Relaxed surfaces of Co3Pd5 (P4/mmm)

Miller indices refer to the conventional cell with roughly a = 2.7 Å, c = 15.0 Å. A slab's termination, or an adsorbate's site, needn't be the most stable one. Unless it was free, the lattice is the bulk crystal's, which may come from another functional.

A (104) slab (15 Co and 25 Pd atoms, net moment 39.8 μB), relaxed in r2SCAN:
40
Lattice="2.6877 0 0 0 18.5186 0 0 0 23.1792" pbc="T T F"
Pd 0 9.089 7.147
Pd 1.344 16.071 7.111
Pd 0 0.101 7.224
Pd 1.344 11.624 7.197
Co 0 13.837 7.242
Pd 0 4.633 7.255
Co 1.344 6.865 7.311
Co 1.344 2.3 7.379
Pd 1.344 14.512 9.326
Co 1.344 0.682 9.417
Pd 0 3.005 9.445
Co 1.344 5.279 9.403
Pd 0 7.548 9.378
Pd 1.344 10.022 9.441
Co 0 12.235 9.359
Pd 0 16.987 9.407
Pd 0 5.978 11.545
Pd 1.344 12.956 11.499
Co 1.344 17.684 11.547
Pd 0 1.457 11.59
Co 1.344 3.75 11.633
Co 0 10.717 11.59
Pd 0 15.456 11.634
Pd 1.344 8.478 11.68
Pd 1.344 11.411 13.738
Pd 0 18.428 13.734
Co 1.344 2.233 13.763
Pd 0 4.446 13.772
Co 0 9.198 13.821
Pd 0 13.886 13.801
Co 1.344 16.155 13.776
Pd 1.344 6.922 13.853
Co 1.344 0.615 15.8
Co 0 7.597 15.938
Co 1.344 14.569 15.868
Pd 0 16.801 15.924
Pd 0 2.814 15.955
Pd 1.344 9.81 15.982
Pd 0 12.344 16.032
Pd 1.344 5.363 16.068

A (001) slab (3 Co and 5 Pd atoms, net moment 7.9 μB), relaxed in r2SCAN with the first 3 atoms held:
8
Lattice="2.6877 0 0 0 2.6877 0 0 0 27.2626" pbc="T T F"
Pd 0 0 10.784
Co 1.344 1.344 12.639
Pd 0 0 14.428
Pd 0 0 7.153
Co 1.344 1.344 8.906
Pd 1.344 1.344 16.523
Co 0 0 18.352
Pd 1.344 1.344 20.119

A (110) slab (18 Co and 30 Pd atoms, net moment 47.7 μB), relaxed in r2SCAN:
48
Lattice="3.801 0 0 0 15.0783 0 0 0 23.7826" pbc="T T F"
Pd 1.901 1.744 7.061
Pd 0 3.973 7.072
Pd 0 7.539 7.145
Pd 0 11.105 7.072
Pd 1.901 13.335 7.061
Co 0 0 7.238
Co 1.901 5.712 7.299
Co 1.901 9.366 7.299
Co 1.901 0 9.018
Pd 0 1.825 8.994
Pd 1.901 3.858 9.008
Co 0 5.674 9.042
Co 0 9.405 9.042
Pd 1.901 11.221 9.008
Pd 0 13.254 8.994
Pd 1.901 7.539 9.083
Co 0 0 10.918
Pd 1.901 1.782 10.933
Pd 0 3.88 10.936
Co 1.901 5.666 10.948
Co 1.901 9.412 10.948
Pd 0 11.199 10.936
Pd 1.901 13.296 10.933
Pd 0 7.539 10.96
Pd 1.901 3.88 12.846
Co 0 5.666 12.835
Pd 1.901 7.539 12.822
Co 0 9.412 12.835
Pd 1.901 11.199 12.846
Co 1.901 0 12.864
Pd 0 1.782 12.85
Pd 0 13.296 12.85
Co 1.901 5.674 14.74
Pd 0 7.539 14.699
Co 1.901 9.405 14.74
Co 0 0 14.765
Pd 1.901 1.825 14.789
Pd 0 3.858 14.774
Pd 0 11.221 14.774
Pd 1.901 13.254 14.789
Co 1.901 0 16.545
Co 0 5.712 16.483
Co 0 9.366 16.483
Pd 1.901 7.539 16.637
Pd 0 1.744 16.722
Pd 1.901 3.973 16.711
Pd 1.901 11.105 16.711
Pd 0 13.335 16.722

A (103) slab (15 Co and 25 Pd atoms, net moment 39.8 μB), relaxed in r2SCAN with the first 14 atoms held:
40
Lattice="2.6877 0 0 0 17.0988 0 0 0 25.7892" pbc="T T F"
Co 1.344 7.65 10.918
Pd 0 5.381 11.229
Co 1.344 3.111 11.539
Pd 0 0.9 11.88
Pd 1.344 15.517 12.077
Co 0 13.297 12.414
Pd 1.344 11.076 12.75
Pd 0 8.594 12.947
Co 1.344 6.383 13.288
Pd 0 4.113 13.599
Co 1.344 1.844 13.909
Pd 0 16.731 14.25
Pd 1.344 14.249 14.447
Co 0 12.029 14.784
Pd 0 3.503 7.218
Pd 1.344 0.964 7.34
Co 0 15.876 7.734
Pd 1.344 13.673 7.951
Pd 0 11.143 8.198
Co 1.344 8.928 8.674
Pd 0 6.681 8.837
Co 1.344 4.378 9.228
Pd 0 2.175 9.499
Pd 1.344 16.788 9.723
Co 0 14.543 10.032
Pd 1.344 12.354 10.361
Pd 0 9.885 10.59
Pd 1.344 9.792 15.101
Pd 0 7.333 15.331
Co 1.344 5.155 15.64
Pd 0 2.858 15.932
Co 1.344 0.576 16.291
Pd 0 15.347 16.668
Pd 1.344 12.906 16.866
Co 0 10.721 17.037
Pd 1.344 8.529 17.499
Pd 0 6.046 17.73
Co 1.344 3.872 17.872
Pd 0 1.639 18.334
Co 1.344 16.578 18.387

A (105) slab (18 Co and 30 Pd atoms, net moment 47.8 μB), relaxed in r2SCAN with the first 18 atoms held:
48
Lattice="2.6877 0 0 0 20.1978 0 0 0 25.9277" pbc="T T F"
Pd 1.344 17.07 10.762
Pd 0 19.529 11.153
Co 1.344 1.561 11.34
Pd 0 3.84 11.571
Co 1.344 6.119 11.802
Pd 0 8.349 11.989
Pd 1.344 10.807 12.38
Co 0 13.045 12.574
Pd 1.344 15.282 12.768
Pd 0 17.741 13.159
Co 1.344 19.97 13.347
Pd 0 2.052 13.578
Co 1.344 4.331 13.809
Pd 0 6.56 13.996
Pd 1.344 9.019 14.387
Co 0 11.256 14.581
Pd 1.344 13.494 14.775
Pd 0 15.952 15.166
Pd 0 3.07 7.172
Co 1.344 5.201 7.458
Pd 0 7.508 7.585
Co 1.344 9.718 7.871
Pd 0 11.943 7.964
Pd 1.344 14.441 8.321
Co 0 16.619 8.618
Pd 1.344 18.838 8.741
Pd 0 1.094 9.097
Co 1.344 3.309 9.36
Pd 0 5.623 9.586
Co 1.344 7.895 9.783
Pd 0 10.151 10.001
Pd 1.344 12.602 10.354
Co 0 14.808 10.549
Co 1.344 18.204 15.368
Pd 0 0.271 15.578
Co 1.344 2.547 15.843
Pd 0 4.738 16.015
Pd 1.344 7.207 16.368
Co 0 9.494 16.58
Pd 1.344 11.725 16.837
Pd 0 14.185 17.183
Co 1.344 16.406 17.291
Pd 0 18.611 17.575
Co 1.344 0.724 17.712
Pd 0 2.889 18.064
Pd 1.344 5.366 18.389
Co 0 7.578 18.515
Pd 1.344 9.715 18.761

A (213) slab (27 Co and 45 Pd atoms, net moment 72.4 μB), relaxed in r2SCAN with the first 27 atoms held:
72
Lattice="6.0099 0 0 -1.202 15.5035 0 0 0 24.6352" pbc="T T F"
Pd 0 12.275 10.384
Pd 1.803 14.452 10.481
Co 4.808 0.839 10.647
Pd 0.601 2.728 10.813
Pd 2.404 4.906 10.91
Co 4.207 6.786 11.079
Pd 0 8.73 11.232
Co 1.803 10.674 11.385
Pd 3.606 12.554 11.553
Pd -0.601 14.732 11.65
Co 2.404 1.118 11.816
Pd 4.207 3.008 11.982
Pd 0 5.186 12.079
Co 1.803 7.066 12.248
Pd 3.606 9.01 12.401
Co -0.601 10.954 12.554
Pd 1.202 12.834 12.722
Pd 3.005 15.012 12.819
Co 0 1.398 12.985
Pd 1.803 3.288 13.151
Pd 3.606 5.466 13.248
Co 5.409 7.345 13.417
Pd 1.202 9.289 13.57
Co 3.005 11.233 13.723
Pd 4.808 13.113 13.891
Pd 0.601 15.291 13.988
Co 3.606 1.677 14.154
Pd 1.899 1.785 7.321
Co 0.002 0.077 7.421
Pd 3.68 4.134 7.425
Co 5.358 6.015 7.825
Pd 1.308 7.777 7.778
Pd 4.881 11.543 8.047
Co 2.946 9.829 8.094
Pd 0.631 13.96 8.105
Co 3.673 0.299 8.393
Pd 5.399 2.228 8.393
Pd 1.21 4.388 8.451
Co 3.101 6.256 8.776
Pd 4.82 8.279 8.778
Co 0.671 10.082 9.075
Pd 2.353 12.011 9.113
Pd 4.174 14.059 9.235
Co 1.179 0.567 9.523
Pd 3.002 2.472 9.628
Pd 4.832 4.563 9.776
Co 0.568 6.513 9.914
Pd 2.414 8.398 10.115
Co 4.161 10.405 10.231
Pd 5.402 3.6 14.314
Pd 1.197 5.752 14.447
Co 3.052 7.612 14.573
Pd 4.796 9.625 14.69
Co 0.638 11.511 14.885
Pd 2.371 13.476 15.031
Pd 5.411 0.041 15.155
Co 1.228 1.966 15.298
Pd 3.011 3.865 15.608
Pd 4.846 6.001 15.693
Co 0.533 7.94 15.735
Pd 2.4 9.755 16.027
Co 4.115 11.785 16.033
Co 4.813 2.214 16.332
Pd 2.997 0.42 16.383
Pd -0.007 13.632 16.358
Pd 0.554 4.049 16.674
Co 4.271 8.191 16.703
Pd 2.341 6.479 16.759
Pd -0.101 10.252 17.021
Co 1.859 12.02 16.982
Pd 0.504 0.708 17.432
Pd 3.518 13.931 17.361

A (101) slab (24 Co and 40 Pd atoms, net moment 64.1 μB), relaxed in r2SCAN:
64
Lattice="2.6877 0 0 0 30.6319 0 0 0 24.8641" pbc="T T F"
Co 0 0.004 7.329
Co 1.344 24.555 7.69
Co 1.344 9.442 7.821
Pd 0 4.095 7.86
Pd 1.344 28.609 7.945
Pd 0 19.162 7.997
Pd 1.344 13.53 8.321
Pd 0 22.481 8.425
Pd 0 7.367 8.459
Pd 1.344 1.708 8.565
Pd 0 26.336 8.84
Pd 1.344 16.785 8.891
Pd 0 11.172 9.048
Co 1.344 5.404 9.598
Co 0 30.192 9.636
Co 1.344 20.578 9.652
Co 0 14.883 10.008
Co 1.344 24.222 9.988
Co 1.344 9.039 10.114
Pd 0 3.358 10.424
Pd 0 18.593 10.593
Pd 1.344 28.123 10.606
Pd 1.344 12.859 10.916
Pd 0 7.021 11.147
Pd 0 22.266 11.129
Pd 1.344 1.077 11.302
Pd 1.344 16.379 11.618
Pd 0 25.834 11.562
Pd 0 10.56 11.782
Co 1.344 4.869 12.098
Co 1.344 20.163 12.196
Co 0 29.691 12.218
Co 0 14.371 12.646
Co 1.344 23.899 12.668
Co 1.344 8.561 12.766
Pd 0 2.869 13.082
Pd 1.344 27.682 13.246
Pd 0 18.227 13.302
Pd 1.344 12.353 13.562
Pd 0 6.408 13.717
Pd 0 21.795 13.735
Pd 1.344 0.571 13.948
Pd 1.344 15.938 14.258
Pd 0 25.468 14.271
Pd 0 10.071 14.441
Co 1.344 4.391 14.75
Co 1.344 19.839 14.876
Co 0 29.178 14.856
Co 0 13.869 15.228
Co 1.344 23.484 15.212
Co 1.344 8.026 15.266
Pd 0 2.257 15.816
Pd 0 17.725 16.024
Pd 1.344 27.276 15.973
Pd 1.344 11.722 16.299
Pd 0 6.063 16.405
Pd 0 21.581 16.44
Pd 1.344 30.531 16.543
Pd 1.344 15.452 16.919
Pd 0 24.9 16.867
Co 1.344 3.987 17.043
Pd 0 9.334 17.004
Co 1.344 19.506 17.174
Co 0 13.426 17.535

A (102) slab (15 Co and 25 Pd atoms, net moment 39.8 μB), relaxed in r2SCAN:
40
Lattice="2.6877 0 0 0 16.0078 0 0 0 26.8541" pbc="T T F"
Pd 0 3.812 7.286
Pd 1.344 1.298 7.72
Co 1.344 9.095 7.946
Pd 0 6.941 8.318
Co 0 15.201 8.468
Pd 1.344 13.052 8.934
Co 1.344 4.857 9.203
Pd 0 10.636 9.431
Pd 0 2.73 9.707
Co 1.344 8.382 10.153
Pd 1.344 0.335 10.283
Co 0 14.178 10.895
Pd 0 6.257 10.951
Pd 1.344 12.038 11.5
Co 1.344 3.982 11.578
Pd 0 9.617 12.035
Pd 0 1.835 12.236
Co 1.344 7.504 12.817
Pd 1.344 15.435 12.807
Pd 0 5.296 13.427
Co 0 13.3 13.427
Co 1.344 3.089 14.037
Pd 1.344 11.165 14.047
Pd 0 8.758 14.618
Pd 0 0.975 14.819
Co 1.344 6.61 15.276
Pd 1.344 14.562 15.354
Pd 0 4.336 15.903
Co 0 12.422 15.959
Pd 1.344 10.258 16.571
Co 1.344 2.21 16.701
Pd 0 7.862 17.147
Pd 0 15.964 17.424
Co 1.344 5.736 17.651
Pd 1.344 13.549 17.92
Co 0 11.399 18.386
Pd 0 3.651 18.536
Co 1.344 1.497 18.908
Pd 1.344 9.294 19.134
Pd 0 6.781 19.568

A (212) slab (27 Co and 45 Pd atoms, net moment 72.3 μB), relaxed in r2SCAN:
72
Lattice="6.0099 0 0 1.202 15.2687 0 0 0 24.9235" pbc="T T F"
Pd 1.291 11.371 7.198
Pd 3.112 13.552 7.45
Co 5.409 6.009 7.739
Pd 1.304 7.777 7.755
Co 3.573 0.136 7.913
Pd 5.478 1.869 7.978
Pd 1.25 4.295 8.22
Co 2.95 9.772 8.172
Pd 4.819 11.497 8.292
Pd 6.625 13.783 8.479
Co 3.082 6.128 8.628
Pd 4.786 8.176 8.761
Co 1.257 0.325 8.914
Pd 2.97 2.248 9.063
Co 6.656 9.932 9.243
Pd 4.773 4.272 9.327
Pd 2.416 11.828 9.543
Co 0.558 6.298 9.776
Pd 4.249 13.885 9.826
Co 4.788 0.551 10.082
Pd 2.426 8.179 10.119
Pd 0.622 2.423 10.337
Co 4.209 10.138 10.438
Pd 2.421 4.598 10.608
Pd 6.018 11.984 10.719
Co 4.275 6.464 10.852
Pd 1.788 14.16 10.973
Co 2.437 0.751 11.248
Pd 6.01 8.408 11.265
Pd 4.212 2.619 11.548
Co 1.808 10.336 11.625
Pd 6.016 4.772 11.792
Pd 3.597 12.173 11.95
Co 1.79 6.643 12.142
Pd 5.412 14.355 12.197
Co 6.01 0.946 12.462
Pd 3.606 8.581 12.462
Pd 1.8 2.807 12.726
Co 5.422 10.518 12.781
Pd 3.615 4.988 12.973
Pd 1.196 12.39 13.131
Co 5.404 6.826 13.299
Pd 3 14.542 13.376
Co 3.573 1.141 13.675
Pd 1.202 8.753 13.658
Pd 5.424 3.001 13.951
Co 2.937 10.698 14.072
Pd 1.194 5.177 14.205
Pd 4.79 12.563 14.315
Co 3.003 7.024 14.485
Pd 6.59 14.738 14.587
Co 1.222 1.341 14.842
Pd 4.786 8.982 14.804
Pd 2.963 3.276 15.098
Co 6.654 10.864 15.148
Pd 4.796 5.334 15.38
Pd 2.439 12.889 15.597
Co 6.566 7.229 15.68
Pd 4.242 14.914 15.861
Co 4.753 1.568 16.01
Pd 2.426 8.985 16.163
Co 4.13 11.033 16.296
Pd 0.587 3.378 16.445
Pd 2.393 5.664 16.632
Pd 5.962 12.866 16.703
Co 4.262 7.389 16.752
Pd 0.532 0.023 16.946
Co 2.437 1.756 17.01
Pd 5.908 9.385 17.168
Co 1.803 11.152 17.184
Pd 4.1 3.61 17.473
Pd 5.921 5.79 17.726

A (213) slab (27 Co and 45 Pd atoms, net moment 72.4 μB), relaxed in r2SCAN with the first 27 atoms held:
72
Lattice="6.0099 0 0 -1.202 15.5035 0 0 0 24.6328" pbc="T T F"
Pd 5.409 3.567 10.382
Pd 1.202 5.745 10.479
Co 3.005 7.625 10.647
Pd 4.808 9.569 10.8
Co 0.601 11.513 10.953
Pd 2.404 13.393 11.122
Pd 5.409 0.067 11.219
Co 1.202 1.957 11.385
Pd 3.005 3.847 11.551
Pd 4.808 6.025 11.648
Co 0.601 7.904 11.816
Pd 2.404 9.849 11.969
Co 4.207 11.793 12.122
Pd 0 13.672 12.291
Pd 3.005 0.347 12.388
Co 4.808 2.237 12.554
Pd 0.601 4.126 12.72
Pd 2.404 6.304 12.817
Co 4.207 8.184 12.985
Pd 0 10.128 13.138
Co 1.803 12.072 13.291
Pd 3.606 13.952 13.46
Pd 0.601 0.626 13.557
Co 2.404 2.516 13.723
Pd 4.207 4.406 13.889
Pd 0 6.584 13.986
Co 1.803 8.464 14.154
Pd 0.1 8.617 7.377
Co 4.17 6.898 7.493
Pd 3.66 12.389 7.609
Co 1.71 10.679 7.677
Pd -0.527 14.761 7.723
Pd 4.278 2.854 8.034
Co 2.378 1.123 8.088
Pd 0.042 5.277 8.095
Pd 3.593 9.143 8.344
Co 1.911 7.093 8.375
Co -0.553 10.933 8.665
Pd 1.183 12.853 8.684
Pd 3.018 15.011 8.757
Co 0.033 1.375 9.073
Pd 1.75 3.298 9.114
Pd 3.568 5.309 9.233
Co 5.326 7.349 9.508
Pd 1.208 9.243 9.691
Co 2.976 11.255 9.806
Pd 4.813 13.113 9.922
Pd 0.621 15.236 10.073
Co 3.605 1.673 10.218
Pd 3.593 10.441 14.282
Co -0.585 12.343 14.468
Pd 1.179 14.297 14.601
Pd 4.202 0.904 14.754
Co -0.003 2.787 14.886
Pd 1.765 4.743 15.03
Pd 3.606 6.837 15.158
Co -0.617 8.766 15.309
Pd 1.224 10.614 15.593
Co 2.94 12.619 15.6
Pd 4.8 14.495 15.921
Pd 1.81 1.169 15.98
Co 3.556 3.091 16.042
Pd 5.391 4.952 16.341
Co 3.051 9.007 16.332
Pd 1.199 7.242 16.378
Pd 4.732 11.035 16.609
Co 0.635 12.86 16.561
Pd 2.326 14.744 16.944
Co 1.224 3.347 17.022
Pd 5.34 1.579 17.069
Pd 2.898 5.236 17.361
Pd 4.712 7.477 17.444

A (118) slab (24 Co and 40 Pd atoms, net moment 63.9 μB), relaxed in r2SCAN:
64
Lattice="3.801 0 0 0 21.4131 0 0 0 23.8259" pbc="T T F"
Pd 0 7.968 7.158
Pd 0 16.04 7.151
Pd 0 2.762 7.332
Pd 0 10.854 7.276
Pd 0 18.908 7.285
Co 0 5.319 7.379
Co 0 13.371 7.363
Co 0 21.361 7.519
Pd 1.901 6.6 8.432
Pd 1.901 14.658 8.405
Co 1.901 3.981 8.505
Co 1.901 12.036 8.51
Pd 1.901 1.314 8.567
Pd 1.901 9.407 8.577
Pd 1.901 17.476 8.571
Co 1.901 20.08 8.61
Co 0 10.655 9.841
Pd 0 13.28 9.844
Co 0 2.619 9.893
Pd 0 5.225 9.86
Pd 0 8.048 9.947
Pd 0 16.118 9.924
Co 0 18.732 9.854
Pd 0 21.393 10.01
Pd 1.901 3.826 11.174
Pd 1.901 11.873 11.155
Co 1.901 17.328 11.221
Co 1.901 1.201 11.321
Pd 1.901 6.662 11.328
Co 1.901 9.254 11.265
Pd 1.901 14.723 11.298
Pd 1.901 19.986 11.282
Pd 0 2.463 12.528
Pd 0 10.524 12.498
Co 0 15.986 12.505
Pd 0 18.614 12.544
Co 0 7.933 12.561
Co 0 21.272 12.605
Pd 0 5.314 12.671
Pd 0 13.361 12.652
Pd 1.901 17.207 13.816
Pd 1.901 1.068 13.902
Pd 1.901 9.139 13.879
Co 1.901 14.568 13.933
Pd 1.901 3.907 13.982
Co 1.901 6.532 13.984
Pd 1.901 11.962 13.966
Co 1.901 19.868 13.972
Pd 0 7.78 15.249
Co 0 18.52 15.216
Co 0 5.151 15.316
Co 0 13.206 15.32
Pd 0 15.872 15.258
Pd 0 21.123 15.255
Pd 0 2.529 15.421
Pd 0 10.587 15.394
Co 1.901 17.239 16.307
Co 1.901 11.867 16.447
Co 1.901 3.816 16.463
Pd 1.901 6.332 16.549
Pd 1.901 14.425 16.494
Pd 1.901 19.692 16.541
Pd 1.901 1.146 16.675
Pd 1.901 9.219 16.668
